Relaxed crystal structures

ScHfN2 (C2/m), relaxed in r2SCAN:
{"group": "C2/m", "cell": {"a": 10.573, "b": 3.188, "c": 5.516, "beta": 100.17}, "sites": [["Hf", "4i", 0.3774, 0, 0.1279], ["Sc", "4i", 0.127, 0, 0.3773], ["N", "2a", 0, 0, 0], ["N", "2d", 0, 0.5, 0.5], ["N", "4i", 0.2491, 0, 0.755]]}
